Relaxed structures from a DFT study of Al on Mo's site paired with one Mo vacancy in Al5Mo (R-3c)

They can include metastable forms and reference structures, such as a clean host or a free molecule. Learned potentials proposed many of the starting structures, and made any amorphous part.

A periodic cell (Al161Mo30), relaxed in r2SCAN:
191
Lattice="9.8071 5.6621 8.7374 -9.8071 5.6621 8.7374 0 -11.3243 8.7374" pbc="T T T"
Al 0.817 -1.399 2.181
Al -1.588 -0.066 2.181
Al 0.781 1.392 2.203
Al -0.029 -2.869 4.293
Mo -2.433 -1.364 4.338
Al -2.454 1.407 4.324
Al 2.455 1.41 4.316
Mo 2.433 -1.433 4.363
Al 0 -0.007 4.429
Mo -4.906 2.841 4.382
Mo 0.003 2.811 4.394
Al -0.807 -7.027 6.543
Al -0.804 -4.281 6.528
Al -0.839 -1.476 6.542
Al -3.252 -0.049 6.545
Al 1.678 -0.009 6.545
Al 1.59 -2.812 6.552
Al 4.046 -1.452 6.56
Al -0.853 1.432 6.558
Al 4.075 1.45 6.565
Al -3.296 2.772 6.56
Al 1.607 2.779 6.553
Al -0.77 4.242 6.56
Al 4.134 4.234 6.556
Al -5.674 4.252 6.562
Mo -0.006 -11.303 8.731
Al 0.051 -8.525 8.681
Al -2.428 -7.084 8.725
Mo 2.417 -7.065 8.735
Al -2.431 -4.247 8.702
Al 2.455 -4.223 8.677
Mo -0.029 -2.844 8.745
Al 0.001 -0.012 8.671
Al 4.91 0.005 8.737
Al -4.919 0.059 8.674
Mo -2.466 1.379 8.743
Mo 2.43 1.404 8.709
Al -7.37 4.243 8.675
Al -2.45 4.236 8.681
Al 2.473 4.222 8.676
Al 7.357 4.231 8.672
Al 0.036 -5.615 8.803
Al -2.416 -1.412 8.796
Al 2.448 -1.407 8.795
Al -4.906 2.834 8.797
Al -0.001 2.822 8.793
Al 4.928 2.81 8.812
Mo -4.909 5.658 8.753
Mo 0.011 5.659 8.751
Al 3.275 -8.44 10.921
Al 0.795 -7.119 10.928
Al 3.198 -5.651 10.916
Al -4.049 -4.255 10.934
Al 0.843 -4.167 10.945
Al -6.502 -2.891 10.937
Al -1.66 -2.864 10.943
Al 3.318 -2.831 10.93
Al -4.136 -1.428 10.935
Al 0.733 -1.412 10.915
Al 5.63 -1.406 10.941
Al -6.493 -0.004 10.917
Al -1.61 0.049 10.948
Al 3.336 0.065 10.94
Al -4.054 1.38 10.943
Al 0.845 1.365 10.904
Al -6.585 2.817 10.917
Al -1.673 2.824 10.922
Al 3.269 2.773 10.922
Al 8.078 2.772 10.945
Al -4.056 4.291 10.927
Al 0.869 4.275 10.919
Al 5.76 4.344 10.886
Al -6.523 5.605 10.927
Al -1.6 5.611 10.922
Al 3.308 5.62 10.912
Al -4.148 7.079 10.924
Al -1.599 -8.47 10.95
Al -4.049 -7.126 10.95
Al -1.676 -5.673 10.961
Al 8.128 0.079 10.967
Al 5.761 1.327 10.986
Al 4.891 -5.659 13.029
Al -7.351 -1.425 13.043
Al 2.432 -1.439 13.027
Al 0.021 2.83 13.046
Al 4.969 2.852 13.02
Al -2.452 7.08 13.037
Al 2.453 7.084 13.033
Mo 4.894 -8.487 13.096
Al -4.903 -5.664 13.079
Al 0.002 -5.66 13.068
Mo 2.441 -4.258 13.102
Mo -7.361 -4.243 13.123
Mo -2.441 -4.25 13.145
Mo 7.342 -4.21 13.089
Al -4.895 -2.844 13.144
Al -2.447 -1.411 13.072
Al 7.355 -1.345 13.068
Mo -9.747 -0.009 13.083
Mo -4.891 0 13.121
Mo 0.012 0.004 13.112
Al 2.422 1.425 13.136
Al -4.905 2.832 13.053
Mo -2.442 4.239 13.103
Mo 2.476 4.245 13.085
Al 4.915 5.686 13.139
Al -2.451 -7.087 13.161
Al 2.438 -7.078 13.168
Al 4.876 -2.871 13.153
Al -0.006 -2.827 13.185
Al -7.342 1.409 13.154
Al -2.437 1.416 13.186
Mo 7.312 1.397 13.199
Al -4.91 5.658 13.171
Al 0.004 5.657 13.16
Al 4.113 -1.364 15.236
Al 6.48 0.001 15.246
Al 4.146 1.392 15.168
Al 6.497 2.844 15.221
Al -3.293 -5.627 15.307
Al 1.608 -5.636 15.297
Al 6.505 -5.606 15.268
Al -5.737 -4.29 15.294
Al -0.837 -4.292 15.309
Al 4.039 -4.327 15.282
Al 8.933 -4.23 15.291
Al -8.108 -2.824 15.274
Al -3.216 -2.823 15.302
Al 1.698 -2.837 15.303
Al 6.55 -2.77 15.255
Al -5.739 -1.382 15.29
Al -0.827 -1.362 15.297
Al 1.689 -0.06 15.251
Al -8.172 -0.024 15.264
Al -3.289 -0.037 15.303
Al -5.67 1.417 15.285
Al -0.723 1.416 15.292
Al -3.29 2.879 15.291
Al 1.649 2.895 15.296
Al -0.837 4.205 15.297
Al 4.068 4.232 15.256
Al -3.23 5.655 15.287
Al 1.669 5.675 15.272
Al -0.842 7.125 15.272
Al 4.045 7.134 15.269
Al -3.297 8.458 15.273
Al 1.604 8.457 15.289
Al 4.856 -2.857 17.405
Al -4.909 -2.827 17.417
Al 0.009 -2.822 17.421
Al -2.435 1.437 17.402
Al 2.423 1.395 17.405
Al 4.882 2.845 17.414
Al -0.035 5.673 17.421
Mo -2.447 7.088 17.417
Mo 4.91 -5.65 17.462
Al 2.45 -4.252 17.543
Al 7.348 -4.297 17.524
Al -7.349 -4.25 17.534
Al -2.45 -4.245 17.544
Mo -2.444 -1.403 17.488
Mo 2.475 -1.406 17.483
Al -4.912 0.002 17.53
Al 0.018 0.005 17.53
Al 4.871 -0.015 17.492
Mo -4.907 2.82 17.451
Mo 0.023 2.83 17.467
Al -2.462 4.269 17.549
Al 2.396 4.285 17.538
Mo 2.454 7.069 17.467
Al -0.023 8.491 17.542
Al 5.697 -4.202 19.649
Al -4.058 1.458 19.632
Al 0.862 7.017 19.636
Al 0.767 -4.24 19.662
Al -1.603 -2.773 19.661
Al 3.291 -2.769 19.672
Al -4.063 -1.455 19.654
Al 0.851 -1.433 19.663
Al -1.675 0.025 19.661
Al 3.235 0.04 19.67
Al 0.829 1.47 19.673
Al -1.618 2.831 19.651
Al 0.714 4.255 19.66
Mo 0.004 -2.817 21.837
Al -0.01 0.022 21.79
Al -2.451 -1.4 21.899
Al 2.453 -1.395 21.915
Al -0.002 2.841 21.895
Al -0.773 -1.399 24.026
Al 1.593 0.063 24.031

A periodic cell (Al161Mo30), relaxed in r2SCAN:
191
Lattice="9.8071 5.6621 8.7374 -9.8071 5.6621 8.7374 0 -11.3243 8.7374" pbc="T T T"
Al -1.593 -0.057 2.199
Al 0.772 1.41 2.199
Al -0.001 -2.85 4.286
Al -2.468 1.387 4.327
Al 2.443 1.422 4.313
Mo 2.446 -1.426 4.373
Al -0.004 0 4.434
Al -0.79 -4.288 6.54
Al 1.602 -2.81 6.542
Al -0.838 -1.473 6.527
Al 1.683 -0.006 6.546
Al 1.575 2.803 6.548
Al 6.507 2.787 6.548
Al -3.247 -0.04 6.555
Al -0.859 1.458 6.557
Al 4.047 1.469 6.551
Al -3.308 2.731 6.59
Mo 0.002 -11.314 8.74
Al 0.057 -8.531 8.665
Mo 2.433 -7.078 8.74
Al -2.452 -4.235 8.695
Al 2.44 -4.25 8.674
Mo -0.014 -2.832 8.704
Al 0 0.006 8.665
Al 4.902 -0.002 8.664
Al -4.909 0.064 8.681
Mo -7.352 1.408 8.741
Mo -2.457 1.402 8.749
Mo 2.436 1.42 8.721
Al -7.327 4.25 8.661
Al 7.36 4.243 8.673
Al -2.472 4.252 8.686
Al 2.449 4.251 8.681
Al -2.448 -7.109 8.769
Al 0.035 -5.641 8.788
Al -4.891 -2.83 8.77
Al -2.411 -1.378 8.785
Al 2.442 -1.423 8.786
Al -0.022 2.849 8.796
Al 4.899 2.841 8.792
Al -4.91 2.854 8.798
Mo -4.91 5.651 8.803
Mo 0.016 5.672 8.771
Al -1.629 -8.473 10.938
Al 3.279 -8.449 10.92
Al 0.787 -7.13 10.898
Al 3.172 -5.663 10.919
Al -1.77 -5.618 10.929
Al 0.777 -4.187 10.928
Al -6.454 -2.919 10.937
Al -1.676 -2.87 10.89
Al 3.278 -2.886 10.913
Al -4.116 -1.474 10.942
Al 0.748 -1.415 10.898
Al 5.67 -1.426 10.908
Al -6.481 -0.012 10.921
Al 3.288 0.042 10.896
Al -1.597 0.076 10.926
Al -8.948 1.35 10.916
Al -4.056 1.355 10.942
Al 0.839 1.378 10.917
Al 5.746 1.379 10.902
Al -6.583 2.816 10.924
Al -1.683 2.839 10.924
Al 3.22 2.826 10.916
Al 8.126 2.826 10.905
Al -8.959 4.286 10.917
Al -4.06 4.284 10.946
Al 0.847 4.294 10.926
Al 5.749 4.303 10.909
Al -6.518 5.617 10.94
Al -1.617 5.623 10.924
Al 3.305 5.636 10.917
Al -4.132 7.086 10.939
Al 0.772 7.086 10.935
Al -4.083 -7.074 10.981
Al 4.884 -5.662 13.026
Mo -4.787 -5.576 13.023
Al -7.345 -1.425 13.046
Al 2.461 -1.42 13.025
Al 0.014 2.826 13.049
Al 4.903 2.837 13.048
Al -2.442 7.084 13.048
Al 2.456 7.076 13.048
Mo -0.044 -8.469 13.113
Mo 4.889 -8.483 13.112
Al 0.004 -5.673 13.051
Mo 2.414 -4.254 13.099
Mo -7.361 -4.237 13.108
Al -2.485 -4.199 13.071
Mo 7.347 -4.244 13.095
Al -4.907 -2.855 13.127
Al 4.893 -2.834 13.142
Al -2.445 -1.367 13.068
Al 7.348 -1.409 13.062
Mo -4.882 -0.021 13.131
Mo -0.013 -0.018 13.105
Mo 4.888 -0.007 13.057
Al 2.445 1.402 13.141
Al 7.356 1.416 13.123
Al -4.903 2.821 13.051
Mo -2.439 4.239 13.12
Mo 7.359 4.235 13.084
Mo 2.455 4.254 13.091
Al 4.905 5.664 13.146
Mo 4.893 8.421 13.132
Al -2.538 -7.127 13.175
Al 2.42 -7.075 13.159
Al 0.043 -2.798 13.177
Al -7.345 1.397 13.16
Al -2.444 1.42 13.181
Al -4.904 5.662 13.178
Al 0.002 5.665 13.165
Al -5.616 -6.998 15.232
Al 4.133 1.42 15.239
Al 6.508 2.881 15.243
Al 4.119 -7.072 15.288
Al -0.832 -7.03 15.295
Al -8.204 -5.603 15.297
Al -3.321 -5.617 15.298
Al 1.593 -5.625 15.298
Al 6.501 -5.629 15.268
Al -5.663 -4.31 15.253
Al -0.868 -4.306 15.319
Al 4.047 -4.3 15.263
Al 8.95 -4.248 15.292
Al -8.058 -2.842 15.281
Al -3.21 -2.796 15.35
Al 1.71 -2.84 15.3
Al 6.581 -2.826 15.272
Al -5.733 -1.408 15.3
Al -0.86 -1.4 15.302
Al 4.112 -1.369 15.285
Al 8.958 -1.364 15.269
Al -8.179 -0.056 15.273
Al 1.603 -0.082 15.267
Al -3.293 -0.016 15.328
Al 6.493 0.002 15.259
Al -5.677 1.397 15.289
Al -0.744 1.405 15.296
Al -3.292 2.877 15.299
Al 1.661 2.862 15.293
Al -5.752 4.192 15.288
Al -0.819 4.191 15.296
Al 4.058 4.211 15.274
Al -3.202 5.661 15.29
Al 1.677 5.681 15.279
Al -0.826 7.137 15.289
Al 4.037 7.153 15.293
Al 1.642 8.484 15.283
Al -4.91 -2.848 17.426
Al 0.005 -2.83 17.437
Al 4.856 -2.842 17.413
Al -2.434 1.42 17.427
Al 2.439 1.352 17.416
Al -0.001 5.664 17.418
Mo 4.912 -5.63 17.464
Al -7.325 -4.26 17.525
Al -2.46 -4.25 17.517
Al 7.369 -4.306 17.534
Al 2.442 -4.247 17.536
Mo -2.448 -1.397 17.515
Mo 2.464 -1.42 17.459
Al 0.004 -0.017 17.54
Al 4.907 0.007 17.549
Mo -4.912 2.819 17.464
Mo 0.05 2.812 17.478
Al -2.443 4.243 17.534
Al 2.409 4.281 17.54
Mo -2.444 7.08 17.458
Al 0.02 8.5 17.531
Al -4.919 -0.016 17.553
Al -4.059 1.455 19.649
Al 5.703 -4.198 19.658
Al -1.59 -2.787 19.667
Al 3.28 -2.797 19.667
Al -4.063 -1.461 19.668
Al 0.877 -1.431 19.667
Al -1.675 0.004 19.672
Al 3.295 0.009 19.688
Al 0.857 1.441 19.68
Al -1.599 2.795 19.661
Al 0.769 4.236 19.674
Al -1.612 5.702 19.655
Al 0.007 0.008 21.791
Mo 0.007 5.656 21.832
Mo 0.02 -2.816 21.851
Al -2.446 -1.412 21.902
Al 2.524 -1.379 21.903
Al 0.012 2.831 21.904
Al -0.761 -1.398 24.029

A periodic cell (Al161Mo30), relaxed in r2SCAN:
191
Lattice="9.8071 5.6621 8.7374 -9.8071 5.6621 8.7374 0 -11.3243 8.7374" pbc="T T T"
Al -1.588 -0.043 2.212
Al 0.786 1.391 2.194
Al -0.007 -2.841 4.305
Al 2.453 1.417 4.317
Al -2.451 1.479 4.32
Mo -2.451 -1.4 4.36
Al 0 -0.001 4.443
Mo 0.082 2.789 4.372
Mo 4.902 2.837 4.376
Al 1.597 -2.796 6.546
Al -0.847 -1.464 6.545
Al -3.21 0.037 6.536
Al 1.68 0.006 6.548
Al -0.849 1.495 6.54
Al -3.254 2.854 6.459
Al -0.797 -4.283 6.551
Al -5.729 1.446 6.564
Al 4.06 1.462 6.557
Al 1.606 2.807 6.564
Al 6.513 2.788 6.555
Al -5.671 4.216 6.573
Al 4.13 4.245 6.561
Al 0 0.017 8.649
Mo -0.001 -11.316 8.739
Al 0.058 -8.533 8.665
Mo 2.44 -7.077 8.734
Al -2.453 -4.184 8.683
Al 2.442 -4.243 8.679
Mo -0.004 -2.83 8.723
Mo 4.894 -2.838 8.733
Al -4.889 -0.016 8.671
Al 4.903 -0.001 8.675
Mo -7.351 1.407 8.739
Mo -2.453 1.421 8.727
Mo 2.452 1.419 8.735
Al -7.356 4.245 8.679
Al -2.451 4.242 8.659
Al 7.36 4.25 8.683
Al 2.457 4.255 8.684
Al -2.448 -7.081 8.758
Al 0.04 -5.638 8.792
Al -2.45 -1.392 8.77
Al 2.455 -1.416 8.785
Al -4.874 2.825 8.791
Al 4.907 2.84 8.803
Al -0.016 2.864 8.777
Mo -4.912 5.659 8.76
Mo 0.009 5.668 8.753
Al 3.283 -8.457 10.924
Al 0.814 -7.16 10.901
Al -1.66 -5.667 10.934
Al 3.177 -5.666 10.922
Al -4.037 -4.248 10.902
Al 0.798 -4.183 10.939
Al 5.741 -4.203 10.923
Al 3.283 -2.879 10.925
Al -1.594 -2.827 10.906
Al -4.103 -1.472 10.918
Al 0.787 -1.389 10.896
Al 5.67 -1.422 10.92
Al -6.494 0.029 10.914
Al 3.296 0.046 10.913
Al 8.197 0.044 10.918
Al -1.593 0.069 10.893
Al -8.957 1.368 10.917
Al -4.053 1.352 10.914
Al 0.838 1.388 10.909
Al 5.748 1.374 10.915
Al -6.577 2.829 10.911
Al -1.687 2.843 10.908
Al 3.219 2.837 10.918
Al 8.118 2.833 10.921
Al -8.963 4.278 10.922
Al -4.059 4.288 10.922
Al 0.846 4.294 10.921
Al 5.756 4.321 10.919
Al -6.512 5.617 10.931
Al -1.614 5.62 10.921
Al 3.309 5.64 10.93
Al -4.134 7.081 10.927
Al 0.768 7.077 10.934
Al -1.623 -8.403 11.028
Al -4.001 -7.089 11.025
Al 0.007 -5.739 13.042
Al 4.887 -5.665 13.033
Al -7.349 -1.418 13.03
Al 2.467 -1.414 13.048
Al -4.901 2.824 13.039
Al -0.003 2.828 13.041
Al 4.904 2.844 13.028
Al -2.452 7.078 13.047
Al -4.925 -5.737 13.077
Mo -7.313 -4.257 13.098
Mo 2.405 -4.258 13.105
Al -2.448 -4.235 13.127
Mo 7.348 -4.246 13.102
Al -2.449 -1.351 13.052
Al 7.354 -1.414 13.068
Mo -4.886 -0.023 13.104
Mo -0.009 -0.019 13.101
Mo 4.897 0.003 13.089
Al 7.353 1.426 13.147
Mo -7.354 4.233 13.106
Mo -2.452 4.238 13.109
Mo 2.45 4.243 13.103
Al 2.453 7.08 13.056
Mo 4.814 8.462 13.112
Al 2.448 -7.089 13.166
Al -4.942 -2.805 13.178
Al 0.056 -2.799 13.187
Al 4.892 -2.837 13.153
Al -7.35 1.411 13.155
Al -2.45 1.423 13.16
Al 2.445 1.413 13.16
Al -4.906 5.661 13.168
Al 0 5.662 13.168
Al 4.912 5.68 13.166
Al -0.857 -7.045 15.2
Al -3.302 -5.676 15.277
Al -8.188 -5.61 15.293
Al 1.593 -5.64 15.298
Al 6.504 -5.627 15.28
Al -5.689 -4.31 15.292
Al -0.851 -4.312 15.323
Al 4.044 -4.312 15.271
Al 8.952 -4.255 15.292
Al -8.069 -2.84 15.269
Al -3.226 -2.828 15.33
Al 1.726 -2.837 15.316
Al 6.582 -2.837 15.278
Al -5.745 -1.353 15.313
Al -0.858 -1.414 15.301
Al 4.111 -1.37 15.3
Al 8.976 -1.372 15.269
Al 1.61 -0.061 15.29
Al -8.189 -0.041 15.276
Al -3.301 -0.026 15.313
Al 6.509 -0.027 15.269
Al -5.678 1.417 15.285
Al -0.769 1.397 15.289
Al 4.132 1.426 15.27
Al -3.296 2.875 15.293
Al 1.609 2.873 15.285
Al 6.506 2.906 15.263
Al -5.75 4.198 15.287
Al -0.84 4.197 15.288
Al 4.065 4.211 15.283
Al -3.217 5.662 15.289
Al 1.688 5.661 15.289
Al -0.842 7.125 15.293
Al 1.615 8.448 15.298
Al 4.857 -2.854 17.416
Al -4.912 -2.829 17.438
Al 0.003 -2.834 17.432
Al -2.451 1.418 17.425
Al 2.447 1.408 17.405
Al 0.002 5.659 17.412
Mo 4.916 -5.64 17.477
Al -7.332 -4.256 17.534
Al -2.462 -4.263 17.509
Al 2.445 -4.253 17.547
Mo -2.461 -1.407 17.494
Mo 2.463 -1.412 17.482
Al -0.003 -0.011 17.535
Al 4.863 0.01 17.544
Mo 0.004 2.82 17.468
Mo 4.907 2.816 17.456
Al -2.451 4.244 17.534
Al 2.456 4.243 17.526
Mo -2.452 7.08 17.469
Al 0.001 8.493 17.536
Al 7.376 -4.284 17.565
Al -4.916 0.003 17.553
Al 3.298 2.77 19.637
Al 0.77 4.243 19.647
Al 5.694 -4.187 19.668
Al -1.614 -2.797 19.657
Al 3.279 -2.78 19.671
Al -4.068 -1.461 19.665
Al 0.824 -1.461 19.656
Al -1.688 0.001 19.665
Al 3.181 -0.015 19.667
Al 0.839 1.455 19.663
Al -1.606 2.792 19.663
Al 0.001 0.01 21.786
Mo 0.012 5.652 21.826
Mo -0.006 -2.822 21.854
Al -2.452 -1.416 21.902
Al 2.437 -1.423 21.916
Al 0.016 2.826 21.891
Al -0.766 -1.402 24.032

A periodic cell (Al161Mo30), relaxed in r2SCAN:
191
Lattice="9.8071 5.6621 8.7374 -9.8071 5.6621 8.7374 0 -11.3243 8.7374" pbc="T T T"
Al -1.569 0.037 2.237
Al 0.758 1.414 2.227
Al -0.009 -2.836 4.304
Al 2.488 1.388 4.308
Al -2.53 1.548 4.307
Mo -2.451 -1.38 4.354
Al -0.006 -0.019 4.449
Al -0.818 -7.044 6.53
Al 1.594 -2.779 6.539
Al 1.651 0.05 6.534
Al -3.216 0.05 6.534
Al -0.85 1.521 6.512
Al 1.549 2.783 6.506
Al -3.255 2.865 6.492
Al -0.792 -4.292 6.555
Al -0.864 -1.482 6.551
Al 4.045 -1.454 6.551
Al -5.73 1.449 6.556
Al 4.061 1.472 6.571
Al 6.516 2.801 6.555
Al -5.696 4.219 6.578
Al 4.14 4.247 6.572
Al 0.069 -8.533 8.709
Al -2.437 -7.092 8.738
Al -2.452 -4.185 8.687
Al 2.439 -4.238 8.661
Mo 0.001 -2.831 8.71
Mo 4.883 -2.842 8.734
Al -4.89 -0.013 8.667
Al -0.008 0.014 8.657
Al 4.898 0 8.682
Mo -7.35 1.411 8.732
Mo -2.455 1.415 8.736
Mo 2.453 1.422 8.741
Mo 7.351 1.427 8.733
Al -0.012 2.845 8.725
Al -7.364 4.243 8.674
Al -2.439 4.243 8.721
Al 2.449 4.236 8.679
Al 7.368 4.27 8.684
Al 0.064 -5.649 8.79
Al -2.451 -1.403 8.77
Al 2.438 -1.402 8.783
Al -4.869 2.826 8.791
Al 4.909 2.849 8.813
Mo -4.912 5.652 8.762
Mo 0.002 5.668 8.761
Al 3.25 -8.458 10.924
Al 0.863 -7.166 10.897
Al -1.615 -5.655 10.945
Al 3.206 -5.653 10.899
Al -4.052 -4.238 10.884
Al 0.799 -4.185 10.931
Al -1.579 -2.868 10.901
Al 3.276 -2.868 10.926
Al -4.112 -1.465 10.909
Al 0.78 -1.402 10.897
Al 5.668 -1.423 10.925
Al -6.497 0.03 10.912
Al 3.291 0.045 10.917
Al -1.591 0.063 10.902
Al 8.191 0.052 10.922
Al -4.053 1.351 10.92
Al 0.835 1.382 10.908
Al 5.744 1.375 10.916
Al -6.576 2.824 10.911
Al -1.674 2.838 10.914
Al 3.216 2.834 10.92
Al 8.121 2.857 10.922
Al -8.967 4.286 10.912
Al -4.052 4.281 10.927
Al 0.84 4.277 10.915
Al 5.763 4.329 10.92
Al -6.505 5.587 10.917
Al -1.616 5.62 10.934
Al 3.285 5.629 10.919
Al -4.145 7.081 10.928
Al 0.764 7.073 10.93
Al -4.016 -7.112 11.012
Al -1.528 -8.4 11.064
Al 0.047 -5.763 13.039
Al 4.89 -5.663 13.034
Al -7.347 -1.429 13.026
Al 2.464 -1.423 13.049
Al -4.903 2.825 13.042
Al -0.002 2.823 13.043
Al 4.906 2.849 13.022
Al -2.459 7.08 13.047
Al 2.433 7.064 13.047
Mo 4.893 -8.488 13.111
Al -4.902 -5.767 13.087
Mo -7.312 -4.264 13.089
Mo 2.414 -4.259 13.106
Al -2.445 -4.202 13.123
Mo 7.347 -4.248 13.095
Al 7.358 -1.415 13.076
Al -2.444 -1.349 13.052
Mo -4.884 -0.036 13.1
Mo -0.01 -0.034 13.108
Mo 4.902 0.005 13.091
Al 7.357 1.434 13.146
Mo -7.354 4.24 13.102
Mo -2.458 4.237 13.122
Mo 2.446 4.238 13.109
Mo 4.784 8.434 13.101
Mo -0.013 8.497 13.117
Al 2.479 -7.083 13.162
Mo -2.386 -6.859 13.205
Al -4.93 -2.829 13.157
Al 0.049 -2.828 13.189
Al 4.892 -2.842 13.153
Al -7.353 1.413 13.153
Al -2.45 1.421 13.163
Al 2.444 1.408 13.156
Al -4.905 5.66 13.171
Al -0.005 5.657 13.169
Al 4.897 5.684 13.158
Al -0.764 -7.073 15.255
Al 1.598 -5.68 15.294
Al -8.195 -5.611 15.286
Al -3.296 -5.622 15.335
Al 6.51 -5.624 15.28
Al -5.707 -4.305 15.295
Al -0.838 -4.305 15.331
Al 4.034 -4.326 15.271
Al 8.958 -4.245 15.295
Al -8.079 -2.847 15.265
Al -3.227 -2.832 15.331
Al 1.722 -2.842 15.318
Al 6.582 -2.841 15.271
Al -5.738 -1.378 15.298
Al -0.85 -1.418 15.303
Al 4.106 -1.375 15.293
Al 1.613 -0.063 15.29
Al -8.178 -0.047 15.263
Al -3.296 -0.034 15.31
Al 6.513 -0.027 15.267
Al -5.677 1.408 15.279
Al -0.767 1.392 15.291
Al 4.131 1.43 15.261
Al -3.303 2.873 15.297
Al 1.611 2.867 15.288
Al 6.505 2.906 15.256
Al -0.842 4.19 15.292
Al 4.066 4.217 15.278
Al -3.221 5.663 15.296
Al 1.68 5.654 15.29
Al -0.849 7.124 15.291
Al 1.61 8.445 15.291
Al 4.842 -2.859 17.409
Al -4.921 -2.835 17.434
Al 0.014 -2.832 17.431
Mo -7.351 -1.413 17.448
Al -2.449 1.416 17.425
Al 2.454 1.399 17.404
Mo 4.903 2.818 17.442
Al -0.002 5.661 17.412
Mo 4.928 -5.638 17.481
Al -7.348 -4.26 17.524
Al -2.455 -4.257 17.52
Al 2.439 -4.27 17.54
Mo -2.458 -1.415 17.497
Mo 2.469 -1.41 17.479
Al -4.907 -0.007 17.537
Al 0 -0.015 17.537
Al 4.86 0.01 17.542
Mo 0.006 2.816 17.469
Al -2.455 4.244 17.54
Al 2.456 4.244 17.525
Al -0.004 8.494 17.531
Al 7.379 -4.275 17.561
Al 5.654 -4.206 19.642
Al 3.292 2.772 19.628
Al 0.767 4.243 19.644
Al -1.612 -2.795 19.66
Al 3.269 -2.79 19.663
Al -4.076 -1.463 19.662
Al 0.832 -1.459 19.659
Al -1.688 -0.003 19.664
Al 3.22 -0.037 19.677
Al 0.849 1.444 19.662
Al -4.063 1.458 19.654
Al -1.602 2.789 19.664
Al 0.848 7.032 19.651
Al 0.001 0.01 21.786
Mo 0.013 5.656 21.82
Al -2.457 -1.415 21.9
Al 2.439 -1.435 21.914
Al 0.019 2.822 21.887
Al -0.769 -1.399 24.026
Mo 0.001 0.006 26.2
